Relaxed structures: Fdd2 Sr3P4(100) on P-43m Cu3TaTe4(110)

2 cells of Sr3P4(100) on 2 of Cu3TaTe4(110), with [001] along [001]; the film is strained by +1.2% and −3.7% in the plane and +1.1% along its normal. The learned potential PET-MAD placed the film on the substrate, for up to three pairs of terminations. DFT then relaxed up to 6 Å on each side of the interface, with the rest of the substrate held and the rest of the film rigid, and the same atoms of each slab alone.

The interface (36 Cu, 56 P, 42 Sr, 12 Ta and 48 Te atoms), relaxed in r2SCAN+rVV10:
194
Lattice="5.9073 0 0 0 16.7084 0 0 0 64" pbc="T T F"
Te 4.506 0.056 6.6
Te 4.506 8.41 6.6
Cu 3.136 2.038 7.133
Cu 3.136 10.392 7.133
Te 1.46 6.197 8.733
Te 1.46 14.551 8.733
Cu 0.011 8.347 8.791
Ta 2.956 8.34 8.792
Cu 0.011 16.701 8.791
Ta 2.956 16.694 8.792
Te 1.381 2.213 8.875
Te 1.381 10.567 8.875
Te 4.481 4.18 10.815
Te 4.481 12.535 10.815
Cu 2.976 2.077 10.91
Cu 2.918 6.252 10.871
Cu 2.976 10.431 10.91
Cu 2.918 14.606 10.871
Te 4.487 8.332 10.963
Te 4.487 16.686 10.963
Te 1.424 2.014 12.978
Cu 0 4.177 12.978
Ta 2.954 4.177 12.978
Te 1.424 6.341 12.978
Te 1.424 10.368 12.978
Cu 0 12.531 12.978
Ta 2.954 12.531 12.978
Te 1.424 14.695 12.978
Te 4.484 0 14.992
Te 4.484 8.354 14.992
Cu 2.954 2.089 15.067
Te 4.484 4.177 15.142
Cu 2.954 6.266 15.067
Cu 2.954 10.443 15.067
Te 4.484 12.531 15.142
Cu 2.954 14.62 15.067
Cu 0 0 17.155
Ta 2.954 0 17.155
Te 1.424 2.163 17.155
Te 1.424 6.191 17.155
Cu 0 8.354 17.155
Ta 2.954 8.354 17.155
Te 1.424 10.518 17.155
Te 1.424 14.545 17.155
Cu 2.954 2.089 19.244
Te 4.484 4.177 19.169
Cu 2.954 6.266 19.244
Cu 2.954 10.443 19.244
Te 4.484 12.531 19.169
Cu 2.954 14.62 19.244
Te 4.484 0 19.319
Te 4.484 8.354 19.319
Te 1.424 2.014 21.332
Cu 0 4.177 21.332
Ta 2.954 4.177 21.332
Te 1.424 6.341 21.332
Te 1.424 10.368 21.332
Cu 0 12.531 21.332
Ta 2.954 12.531 21.332
Te 1.424 14.695 21.332
Te 4.484 0 23.346
Te 4.484 8.354 23.346
Cu 2.954 2.089 23.421
Cu 2.954 6.266 23.421
Cu 2.954 10.443 23.421
Cu 2.954 14.62 23.421
Te 4.484 4.177 23.496
Te 4.484 12.531 23.496
Cu 0 0 25.509
Ta 2.954 0 25.509
Te 1.424 2.163 25.509
Te 1.424 6.191 25.509
Cu 0 8.354 25.509
Ta 2.954 8.354 25.509
Te 1.424 10.518 25.509
Te 1.424 14.545 25.509
Te 4.603 4.113 27.351
Cu 3.111 6.221 27.475
Cu 3.02 2.068 27.559
Te 4.32 12.476 27.58
Cu 2.898 14.634 27.611
Te 4.478 8.395 27.683
Cu 2.783 10.384 27.71
Te 4.494 16.674 27.669
Cu 0.324 4.037 29.345
Te 1.585 6.298 29.526
Te 1.173 14.784 29.549
Ta 3.2 4.164 29.596
Ta 2.628 12.579 29.608
Te 1.78 1.975 29.827
Te 1.185 10.401 29.814
Cu 5.638 12.574 29.784
Cu 3.447 15.141 30.712
Cu 3.457 6.428 31.219
P 4.709 0.112 31.519
Te 4.991 4.304 31.564
P 3.805 8.596 31.754
Te 3.88 12.762 31.926
P 0.29 15.799 32.739
Sr 0.791 7.888 32.85
P 3.926 7.116 33.453
Sr 5.754 1.823 33.755
Sr 0.518 13.031 33.799
Sr 3.092 15.843 33.769
Sr 2.742 4.516 33.879
Sr 3.377 10.176 34.1
P 0.274 10.329 35.021
P 0.038 15.764 35.011
P 2.922 1.843 35.143
P 2.736 7.504 35.234
P 1.131 6.036 35.727
P 4.487 14.312 35.949
P 4.362 3.202 36.189
P 1.634 11.569 36.248
Sr 4.362 6.111 37.262
Sr 1.5 14.454 37.325
Sr 4.412 0.344 37.424
Sr 1.435 3.255 37.38
Sr 4.519 11.593 37.357
Sr 1.373 8.728 37.455
P 4.413 3.261 38.528
P 1.459 11.615 38.528
P 1.512 0.398 38.744
P 4.465 8.752 38.744
P 2.99 4.573 39.615
P 0.036 12.927 39.615
P 5.885 7.426 39.821
P 2.932 15.78 39.821
Sr 5.876 4.548 40.919
Sr 2.922 12.902 40.919
Sr 2.926 1.896 41.045
Sr 2.952 7.404 40.982
Sr 5.879 10.25 41.045
Sr 5.905 15.758 40.982
P 5.889 7.365 42.13
P 2.935 15.719 42.13
P 0.037 1.876 42.347
P 2.99 10.231 42.347
P 4.462 6.059 43.225
P 1.508 14.413 43.225
P 1.46 3.197 43.438
P 4.413 11.551 43.438
Sr 1.444 6.079 44.518
Sr 4.398 14.433 44.518
Sr 4.435 3.224 44.588
Sr 1.481 11.578 44.588
Sr 1.446 0.378 44.657
Sr 4.4 8.732 44.657
P 1.459 3.261 45.741
P 4.413 11.615 45.741
P 4.465 0.398 45.957
P 1.512 8.752 45.957
P 0.036 4.573 46.828
P 2.99 12.927 46.828
P 2.932 7.426 47.034
P 5.885 15.78 47.034
Sr 2.922 4.548 48.132
Sr 5.876 12.902 48.132
Sr 5.905 7.404 48.195
Sr 2.952 15.758 48.195
Sr 5.879 1.896 48.258
Sr 2.926 10.25 48.258
P 2.935 7.365 49.342
P 5.889 15.719 49.342
P 2.99 1.876 49.559
P 0.037 10.231 49.559
P 1.508 6.059 50.438
P 4.462 14.413 50.438
P 4.413 3.197 50.65
P 1.46 11.551 50.65
Sr 4.351 6.171 51.732
Sr 1.398 14.525 51.732
Sr 1.488 3.18 51.763
Sr 4.442 11.534 51.763
Sr 4.437 0.354 51.861
Sr 1.483 8.709 51.861
P 4.453 3.251 52.885
P 1.499 11.605 52.885
P 1.039 0.611 53.681
P 3.993 8.965 53.681
P 3.085 4.568 54.029
P 0.131 12.922 54.029
P 5.724 7.578 54.089
P 2.771 15.932 54.089
Sr 0.245 4.705 54.901
Sr 3.199 13.059 54.901
Sr 3.291 1.831 55.312
Sr 0.338 10.185 55.312
Sr 3.376 6.938 56.055
Sr 0.422 15.292 56.055
P 0.421 7.505 56.331
P 3.375 15.86 56.331
P 5.771 5.792 57.507
P 2.817 14.146 57.507

The strained slab of Fdd2 Sr3P4(100) alone (56 P and 42 Sr atoms), relaxed in r2SCAN+rVV10:
98
Lattice="5.9073 0 0 0 16.7084 0 0 0 40.32" pbc="T T F"
P 5.897 0.709 7.231
P 2.952 9.062 7.232
P 3.328 7.25 8.307
P 0.375 15.608 8.308
Sr 0.424 7.865 8.636
Sr 3.379 16.218 8.641
Sr 3.254 4.613 9.382
Sr 0.3 12.969 9.382
Sr 0.239 1.732 9.851
Sr 3.193 10.082 9.853
P 2.843 7.251 10.591
P 5.801 15.608 10.591
P 3.098 1.901 10.684
P 0.144 10.256 10.684
P 1.119 5.891 11.114
P 4.078 14.248 11.118
P 4.451 3.222 11.852
P 1.498 11.576 11.852
Sr 4.413 6.107 12.843
Sr 1.46 14.461 12.843
Sr 4.342 0.265 12.949
Sr 1.493 3.292 12.947
Sr 1.387 8.619 12.948
Sr 4.447 11.647 12.947
P 4.409 3.255 14.098
P 1.455 11.609 14.098
P 1.507 0.392 14.314
P 4.461 8.746 14.314
P 2.985 4.567 15.185
P 0.032 12.921 15.185
P 5.881 7.42 15.391
P 2.927 15.774 15.391
Sr 5.872 4.542 16.489
Sr 2.918 12.896 16.489
Sr 2.921 1.89 16.615
Sr 2.948 7.397 16.552
Sr 5.875 10.244 16.615
Sr 5.901 15.752 16.552
P 5.885 7.359 17.699
P 2.931 15.713 17.699
P 0.033 1.87 17.916
P 2.986 10.224 17.916
P 4.457 6.053 18.795
P 1.504 14.407 18.795
P 1.455 3.191 19.007
P 4.409 11.545 19.007
Sr 1.44 6.073 20.087
Sr 4.394 14.427 20.087
Sr 1.442 0.372 20.227
Sr 4.431 3.218 20.158
Sr 4.396 8.726 20.227
Sr 1.477 11.572 20.158
P 1.455 3.255 21.311
P 4.409 11.609 21.311
P 4.461 0.392 21.527
P 1.507 8.746 21.527
P 0.032 4.567 22.398
P 2.985 12.921 22.398
P 2.927 7.42 22.603
P 5.881 15.774 22.603
Sr 2.918 4.542 23.701
Sr 5.872 12.896 23.701
Sr 5.875 1.89 23.827
Sr 5.901 7.397 23.765
Sr 2.921 10.244 23.827
Sr 2.948 15.752 23.765
P 2.931 7.359 24.912
P 5.885 15.713 24.912
P 2.986 1.87 25.129
P 0.033 10.224 25.129
P 1.504 6.053 26.008
P 4.457 14.407 26.008
P 4.409 3.191 26.22
P 1.455 11.545 26.22
Sr 1.484 3.174 27.333
Sr 4.347 6.165 27.302
Sr 4.438 11.528 27.333
Sr 1.394 14.519 27.302
Sr 4.433 0.348 27.431
Sr 1.479 8.702 27.431
P 4.449 3.244 28.455
P 1.495 11.599 28.455
P 1.035 0.605 29.251
P 3.988 8.959 29.251
P 3.081 4.562 29.598
P 0.127 12.916 29.598
P 5.72 7.572 29.659
P 2.767 15.926 29.659
Sr 0.241 4.698 30.471
Sr 3.195 13.053 30.471
Sr 3.287 1.825 30.882
Sr 0.334 10.179 30.882
Sr 3.372 6.932 31.625
Sr 0.418 15.286 31.625
P 0.417 7.499 31.901
P 3.37 15.853 31.901
P 5.767 5.786 33.077
P 2.813 14.14 33.077
